Relaxed structures from a DFT study of N at the coincidence interface of Rh(111) with bcc Ta(110)

They can include metastable forms and reference structures, such as a clean host or a free molecule. Learned potentials proposed many of the starting structures, and made any amorphous part.

A slab (NRh84Ta40), relaxed in r2SCAN with the first 22 atoms held:
125
Lattice="-4.0309 6.9817 0 -6.7181 -6.9817 0 0 0 35.43" pbc="T T F"
Ta -6.312 -4.909 13.519
Ta -3.955 -3.496 13.519
Ta -6.962 -2.056 13.484
Ta -9.821 -0.754 13.518
Ta -4.446 -0.754 13.518
Ta -7.423 0.761 13.509
Ta -2.049 0.761 13.509
Ta -4.969 2.073 13.519
Ta -2.612 3.486 13.519
Ta -5.618 4.926 13.484
Rh -4.709 -4.783 15.744
Rh -7.479 -4.71 15.74
Rh -5.959 -2.443 15.709
Rh -3.366 2.199 15.744
Rh -6.136 2.272 15.74
Rh -4.616 4.539 15.709
Rh -8.701 -2.368 15.755
Rh -3.327 -2.368 15.755
Rh -7.414 -0.171 15.803
Rh -2.039 -0.171 15.803
Rh -10.134 -0.016 15.841
Rh -4.759 -0.016 15.841
Ta -7.837 -4.188 6.5
Ta -5.414 -2.79 6.498
Ta -8.372 -1.395 6.502
Ta -2.997 -1.395 6.502
Ta -5.955 0.002 6.5
Ta -0.581 0.002 6.5
Ta -8.912 1.396 6.505
Ta -3.537 1.397 6.505
Ta -6.493 2.794 6.5
Ta -4.071 4.192 6.498
Ta -6.356 -4.885 8.79
Ta -3.94 -3.49 8.78
Ta -6.897 -2.095 8.787
Ta -9.852 -0.696 8.788
Ta -4.478 -0.696 8.788
Ta -7.429 0.7 8.79
Ta -2.054 0.7 8.79
Ta -5.012 2.097 8.79
Ta -2.596 3.492 8.78
Ta -5.554 4.887 8.787
Ta -7.821 -4.193 11.138
Ta -5.43 -2.787 11.127
Ta -8.379 -1.393 11.138
Ta -3.005 -1.393 11.138
Ta -8.908 1.402 11.144
Ta -3.534 1.402 11.144
Ta -6.478 2.789 11.138
Ta -4.086 4.195 11.127
Ta -5.948 -0.001 11.155
Ta -0.574 -0.001 11.155
Rh -6.078 -5.486 18.036
Rh -7.388 -3.18 17.99
Rh -4.691 -3.206 18.015
Rh -6.055 -0.875 18.02
Rh -8.771 -0.845 18.034
Rh -3.397 -0.844 18.034
Rh -7.408 1.449 18.016
Rh -2.034 1.449 18.016
Rh -4.734 1.494 18.037
Rh -6.045 3.802 17.991
Rh -3.347 3.776 18.015
Rh -4.71 6.107 18.021
Rh -6.055 -3.956 20.209
Rh -7.404 -1.635 20.21
Rh -4.716 -1.638 20.206
Rh -2.03 -1.636 20.207
Rh -8.752 0.695 20.209
Rh -6.064 0.692 20.209
Rh -3.376 0.694 20.209
Rh -0.687 0.691 20.209
Rh -7.395 3.022 20.202
Rh -4.71 3.029 20.202
Rh -2.021 3.021 20.199
Rh -3.372 5.346 20.209
Rh -7.403 -4.733 22.393
Rh -4.709 -4.732 22.401
Rh -8.745 -2.413 22.399
Rh -6.057 -2.41 22.396
Rh -3.369 -2.409 22.4
Rh -10.089 -0.082 22.402
Rh -7.397 -0.083 22.401
Rh -4.712 -0.082 22.398
Rh -2.029 -0.083 22.4
Rh -6.055 2.248 22.394
Rh -3.369 2.246 22.397
Rh -4.714 4.57 22.398
Rh -6.059 -5.514 24.604
Rh -7.402 -3.184 24.606
Rh -4.713 -3.19 24.602
Rh -8.749 -0.858 24.603
Rh -6.061 -0.852 24.602
Rh -3.364 -0.853 24.601
Rh -7.401 1.47 24.595
Rh -4.713 1.472 24.606
Rh -2.023 1.475 24.599
Rh -6.056 3.795 24.607
Rh -3.37 3.798 24.608
Rh -4.711 6.125 24.602
Rh -4.713 -1.631 26.744
Rh -6.051 -3.947 26.787
Rh -7.39 -1.633 26.785
Rh -2.04 -1.633 26.787
Rh -8.746 0.692 26.768
Rh -6.056 0.686 26.791
Rh -3.373 0.685 26.789
Rh -0.684 0.698 26.774
Rh -7.407 3.028 26.792
Rh -4.72 3.017 26.787
Rh -2.027 3.022 26.781
Rh -3.375 5.343 26.781
Rh -4.721 -4.788 28.924
Rh -7.404 -4.731 28.941
Rh -8.747 -2.408 28.939
Rh -10.092 -0.091 28.93
Rh -7.45 -0.059 28.924
Rh -1.972 -0.049 28.925
Rh -3.362 2.255 28.945
Rh -4.706 4.576 28.943
Rh -6.11 -2.434 29.016
Rh -3.316 -2.432 29.016
Rh -4.707 -0.018 29.015
Rh -6.061 2.244 28.955
N -4.713 -1.628 29.995

A slab (NRh84Ta40), relaxed in r2SCAN with the first 22 atoms held:
125
Lattice="-4.0309 6.9817 0 -6.7181 -6.9817 0 0 0 35.43" pbc="T T F"
Ta -6.312 -4.909 13.519
Ta -3.955 -3.496 13.519
Ta -6.962 -2.056 13.484
Ta -9.821 -0.754 13.518
Ta -4.446 -0.754 13.518
Ta -7.423 0.761 13.509
Ta -2.049 0.761 13.509
Ta -4.969 2.073 13.519
Ta -2.612 3.486 13.519
Ta -5.618 4.926 13.484
Rh -4.709 -4.783 15.744
Rh -7.479 -4.71 15.74
Rh -5.959 -2.443 15.709
Rh -3.366 2.199 15.744
Rh -6.136 2.272 15.74
Rh -4.616 4.539 15.709
Rh -8.701 -2.368 15.755
Rh -3.327 -2.368 15.755
Rh -7.414 -0.171 15.803
Rh -2.039 -0.171 15.803
Rh -10.134 -0.016 15.841
Rh -4.759 -0.016 15.841
Ta -7.837 -4.188 6.5
Ta -5.414 -2.79 6.498
Ta -8.371 -1.395 6.501
Ta -2.997 -1.395 6.501
Ta -5.955 0.002 6.5
Ta -0.58 0.002 6.499
Ta -8.912 1.396 6.505
Ta -3.537 1.396 6.505
Ta -6.493 2.793 6.5
Ta -4.071 4.192 6.498
Ta -6.356 -4.885 8.789
Ta -3.94 -3.49 8.78
Ta -6.897 -2.095 8.787
Ta -9.852 -0.696 8.788
Ta -4.477 -0.696 8.788
Ta -7.429 0.7 8.79
Ta -2.054 0.699 8.79
Ta -5.012 2.097 8.79
Ta -2.596 3.492 8.78
Ta -5.553 4.887 8.787
Ta -7.821 -4.192 11.138
Ta -5.429 -2.787 11.127
Ta -8.379 -1.393 11.138
Ta -3.005 -1.393 11.138
Ta -8.908 1.402 11.143
Ta -3.534 1.402 11.144
Ta -6.478 2.789 11.138
Ta -4.086 4.195 11.127
Ta -5.948 -0.001 11.155
Ta -0.574 -0.001 11.155
Rh -6.077 -5.487 18.036
Rh -7.387 -3.179 17.99
Rh -4.69 -3.206 18.014
Rh -6.053 -0.876 18.021
Rh -8.77 -0.844 18.035
Rh -3.396 -0.846 18.034
Rh -2.033 1.449 18.017
Rh -7.407 1.45 18.017
Rh -4.732 1.495 18.037
Rh -6.043 3.803 17.99
Rh -3.345 3.777 18.015
Rh -4.71 6.106 18.019
Rh -6.053 -3.954 20.202
Rh -7.404 -1.635 20.206
Rh -4.714 -1.634 20.21
Rh -2.028 -1.636 20.208
Rh -8.749 0.696 20.208
Rh -6.062 0.692 20.207
Rh -3.374 0.697 20.209
Rh -0.687 0.692 20.208
Rh -7.393 3.021 20.205
Rh -4.711 3.026 20.208
Rh -2.021 3.022 20.201
Rh -3.372 5.344 20.207
Rh -7.399 -4.733 22.392
Rh -4.716 -4.736 22.399
Rh -8.742 -2.409 22.398
Rh -6.056 -2.411 22.395
Rh -3.369 -2.409 22.398
Rh -10.088 -0.082 22.4
Rh -7.403 -0.085 22.396
Rh -4.709 -0.084 22.398
Rh -2.022 -0.082 22.398
Rh -3.359 2.25 22.404
Rh -6.057 2.252 22.396
Rh -4.711 4.575 22.398
Rh -6.049 -5.511 24.607
Rh -7.4 -3.185 24.603
Rh -4.71 -3.182 24.604
Rh -8.74 -0.851 24.608
Rh -6.056 -0.856 24.602
Rh -3.369 -0.852 24.608
Rh -7.39 1.476 24.586
Rh -4.719 1.466 24.577
Rh -2.03 1.469 24.607
Rh -6.051 3.796 24.61
Rh -3.372 3.794 24.61
Rh -4.712 6.126 24.608
Rh -6.054 -3.962 26.775
Rh -7.405 -1.63 26.775
Rh -4.708 -1.624 26.775
Rh -2.022 -1.631 26.779
Rh -8.753 0.688 26.791
Rh -6.056 0.698 26.77
Rh -3.362 0.693 26.794
Rh -0.682 0.689 26.775
Rh -7.397 3.018 26.777
Rh -4.713 3.029 26.796
Rh -2.03 3.019 26.782
Rh -3.377 5.352 26.775
Rh -7.392 -4.677 28.925
Rh -4.711 -4.748 28.931
Rh -8.689 -2.43 28.928
Rh -6.05 -2.39 28.932
Rh -3.426 -2.439 28.926
Rh -7.404 -0.079 28.93
Rh -4.706 -0.084 28.929
Rh -6.057 2.251 28.928
Rh -3.36 2.256 28.934
Rh -10.031 -0.051 29.063
Rh -2.078 -0.052 29.069
Rh -4.719 4.515 29.07
N -4.706 6.13 30.042
